Relaxed structures from a DFT study of XeF2 adsorbed on bare NiAl(110)

They can include metastable forms and reference structures, such as a clean host or a free molecule. Learned potentials proposed many of the starting structures, and made any amorphous part.

A slab (Al32F2Ni32Xe), relaxed in r2SCAN+rVV10 with the first 32 atoms held:
67
Lattice="11.4299 0 0 -5.7149 8.0822 0 0 0 27" pbc="T T F"
Al 1.429 0 5
Al 4.286 0 5
Al 7.144 0 5
Al 10.001 0 5
Ni 0 2.021 5
Ni 2.857 2.021 5
Ni 5.715 2.021 5
Ni 8.572 2.021 5
Al -1.429 4.041 5
Al 1.429 4.041 5
Al 4.286 4.041 5
Al 7.144 4.041 5
Ni -2.857 6.062 5
Ni 0 6.062 5
Ni 2.857 6.062 5
Ni 5.715 6.062 5
Ni 0 0 7.021
Ni 2.857 0 7.021
Ni 5.715 0 7.021
Ni 8.572 0 7.021
Al -1.429 2.021 7.021
Al 1.429 2.021 7.021
Al 4.286 2.021 7.021
Al 7.144 2.021 7.021
Ni -2.857 4.041 7.021
Ni 0 4.041 7.021
Ni 2.857 4.041 7.021
Ni 5.715 4.041 7.021
Al -4.286 6.062 7.021
Al -1.429 6.062 7.021
Al 1.429 6.062 7.021
Al 4.286 6.062 7.021
Al 1.441 0.005 9.028
Al 4.287 -0.001 9.014
Al 10 -0.001 9.003
Ni 5.717 2.012 9.004
Ni 8.549 2.012 8.985
Al -1.457 4.037 9.018
Al 4.314 4.045 9.018
Al 7.145 4.041 9.024
Ni -2.858 6.07 9.005
Ni 5.738 6.069 8.983
Al 1.415 8.076 9.028
Ni 0.014 2.026 9.08
Ni 2.854 2.038 9.072
Al 1.427 4.041 9.102
Ni 0.003 6.044 9.071
Ni 2.84 6.055 9.08
Ni 2.882 0.003 10.926
Ni 11.421 0.006 10.894
Ni -0.182 4.04 10.926
Ni 3.037 4.037 10.925
Ni 5.762 4.049 10.938
Ni 8.526 4.03 10.941
Ni -0.024 8.076 10.927
Ni 2.864 8.072 10.895
Al 4.336 2.008 11.15
Al 7.132 1.994 11.147
Al 9.919 1.984 11.097
Al -4.275 6.085 11.146
Al 4.367 6.095 11.094
Al 1.456 1.956 11.218
Al -1.477 6.07 11.157
Al 1.398 6.121 11.223
F 0.894 2.789 12.606
F 1.968 5.285 12.607
Xe 3.742 2.983 14.825

A slab (Al32F2Ni32Xe), relaxed in r2SCAN+rVV10 with the first 32 atoms held:
67
Lattice="11.4299 0 0 -5.7149 8.0822 0 0 0 27" pbc="T T F"
Al 1.429 0 5
Al 4.286 0 5
Al 7.144 0 5
Al 10.001 0 5
Ni 0 2.021 5
Ni 2.857 2.021 5
Ni 5.715 2.021 5
Ni 8.572 2.021 5
Al -1.429 4.041 5
Al 1.429 4.041 5
Al 4.286 4.041 5
Al 7.144 4.041 5
Ni -2.857 6.062 5
Ni 0 6.062 5
Ni 2.857 6.062 5
Ni 5.715 6.062 5
Ni 0 0 7.021
Ni 2.857 0 7.021
Ni 5.715 0 7.021
Ni 8.572 0 7.021
Al -1.429 2.021 7.021
Al 1.429 2.021 7.021
Al 4.286 2.021 7.021
Al 7.144 2.021 7.021
Ni -2.857 4.041 7.021
Ni 0 4.041 7.021
Ni 2.857 4.041 7.021
Ni 5.715 4.041 7.021
Al -4.286 6.062 7.021
Al -1.429 6.062 7.021
Al 1.429 6.062 7.021
Al 4.286 6.062 7.021
Al 4.283 0.002 9.045
Al 7.154 0.008 9.022
Ni -0.017 2.024 9.002
Ni 2.861 2.021 9.03
Ni 5.724 2.017 8.993
Ni 8.579 2.027 9.007
Al 1.421 4.042 9.026
Al -1.42 4.053 9.014
Al 4.282 4.053 9.013
Ni 0.01 6.072 9.006
Ni 2.845 6.059 9.005
Al 4.271 8.081 9.019
Al 1.44 0.01 9.076
Al 7.147 4.047 9.055
Ni -2.878 6.081 9.101
Ni 5.733 6.073 9.084
Ni 5.765 0.021 10.917
Ni 8.562 0.018 10.937
Ni 11.357 0.02 10.908
Ni -2.794 4.046 10.91
Ni 0.002 4.045 10.934
Ni 2.849 4.042 10.921
Ni 5.658 4.042 10.907
Ni 2.91 0.048 11.037
Al 1.398 2.038 11.097
Al 4.313 2.057 11.1
Al 7.155 2.053 11.139
Al -1.379 6.061 11.106
Al 4.235 6.071 11.136
Al -1.435 2.033 11.168
Al 1.431 6.064 11.152
Al -4.29 6.071 11.312
F 6.955 5.893 12.974
Xe 3.082 0.358 13.74
F 3.162 0.427 15.927

A slab (Al32F2Ni32Xe), relaxed in rev-vdW-DF2 with the first 32 atoms held:
67
Lattice="11.5225 0 0 -5.7612 8.1476 0 0 0 27.2187" pbc="T T F"
Al 1.441 0 5.04
Al 4.321 0 5.04
Al 7.202 0 5.04
Al 10.082 0 5.04
Ni 0 2.037 5.04
Ni 2.88 2.037 5.04
Ni 5.761 2.037 5.04
Ni 8.641 2.037 5.04
Al -1.441 4.074 5.04
Al 1.441 4.074 5.04
Al 4.321 4.074 5.04
Al 7.202 4.074 5.04
Ni -2.88 6.111 5.04
Ni 0 6.111 5.04
Ni 2.88 6.111 5.04
Ni 5.761 6.111 5.04
Ni 0 0 7.078
Ni 2.88 0 7.078
Ni 5.761 0 7.078
Ni 8.641 0 7.078
Al -1.441 2.037 7.078
Al 1.441 2.037 7.078
Al 4.321 2.037 7.078
Al 7.202 2.037 7.078
Ni -2.88 4.074 7.078
Ni 0 4.074 7.078
Ni 2.88 4.074 7.078
Ni 5.761 4.074 7.078
Al -4.321 6.111 7.078
Al -1.441 6.111 7.078
Al 1.441 6.111 7.078
Al 4.321 6.111 7.078
Al 1.44 0.009 9.077
Ni 5.761 2.005 9.056
Ni 8.648 2.006 9.056
Ni -0.007 2.067 9.055
Ni 2.881 2.068 9.056
Al -1.445 4.082 9.101
Al 1.438 4.089 9.12
Al 4.327 4.082 9.099
Al 7.202 4.064 9.076
Ni -0.009 6.111 9.092
Ni 2.89 6.11 9.092
Al -1.445 8.138 9.098
Al 1.442 8.132 9.122
Al 4.325 8.14 9.1
Ni -2.902 6.11 9.215
Ni 5.783 6.111 9.214
Ni 0.028 0.097 10.955
Ni 2.852 0.099 10.956
Ni 5.793 3.975 10.957
Ni 8.611 3.975 10.956
Ni -0.035 4.108 11.031
Ni 2.919 4.108 11.029
Ni -0.039 8.114 11.029
Ni 2.917 8.113 11.032
Al 4.322 2.038 11.231
Al 7.207 1.972 11.236
Al 1.434 2.103 11.226
Al -1.441 2.038 11.252
Al 1.44 6.11 11.255
Al -1.492 6.107 11.371
Al 4.375 6.112 11.372
Al 7.202 6.104 11.499
F -2.895 6.129 12.732
F 5.778 6.111 12.735
Xe 1.747 0.806 15.054

A slab (Al32F2Ni32Xe), relaxed in vdW-DF2 with the first 32 atoms held:
67
Lattice="11.7522 0 0 -5.8761 8.3101 0 0 0 27.7614" pbc="T T F"
Al 1.469 0 5.141
Al 4.407 0 5.141
Al 7.346 0 5.141
Al 10.283 0 5.141
Ni 0 2.078 5.141
Ni 2.938 2.078 5.141
Ni 5.876 2.078 5.141
Ni 8.814 2.078 5.141
Al -1.469 4.155 5.141
Al 1.469 4.155 5.141
Al 4.407 4.155 5.141
Al 7.346 4.155 5.141
Ni -2.938 6.233 5.141
Ni 0 6.233 5.141
Ni 2.938 6.233 5.141
Ni 5.876 6.233 5.141
Ni 0 0 7.219
Ni 2.938 0 7.219
Ni 5.876 0 7.219
Ni 8.814 0 7.219
Al -1.469 2.078 7.219
Al 1.469 2.078 7.219
Al 4.407 2.078 7.219
Al 7.346 2.078 7.219
Ni -2.938 4.155 7.219
Ni 0 4.155 7.219
Ni 2.938 4.155 7.219
Ni 5.876 4.155 7.219
Al -4.407 6.233 7.219
Al -1.469 6.233 7.219
Al 1.469 6.233 7.219
Al 4.407 6.233 7.219
Ni 5.875 2.039 9.224
Ni 8.819 2.041 9.224
Ni -0.006 2.114 9.222
Ni 2.94 2.115 9.223
Ni -0.001 6.232 9.249
Al 1.469 0.009 9.261
Al 7.345 4.144 9.26
Al -1.471 4.165 9.291
Al 1.467 4.171 9.32
Al 4.41 4.167 9.29
Ni 2.939 6.232 9.25
Al -1.471 8.298 9.288
Al 1.47 8.294 9.321
Al 4.408 8.3 9.29
Ni -2.957 6.231 9.412
Ni 5.895 6.233 9.411
Ni 0.028 0.12 11.177
Ni 2.908 0.122 11.179
Ni 5.91 4.032 11.181
Ni 8.782 4.033 11.179
Ni -0.042 4.198 11.279
Ni 2.984 4.199 11.277
Ni -0.047 8.266 11.277
Ni 2.98 8.266 11.279
Al 7.351 2 11.469
Al -1.469 2.078 11.488
Al 4.407 2.078 11.469
Al 1.463 2.155 11.457
Al 1.468 6.232 11.489
Al -1.522 6.229 11.631
Al 4.461 6.234 11.63
Al 7.345 6.218 11.761
F 5.906 6.235 12.989
F -2.968 6.251 12.988
Xe 1.486 0.553 15.473
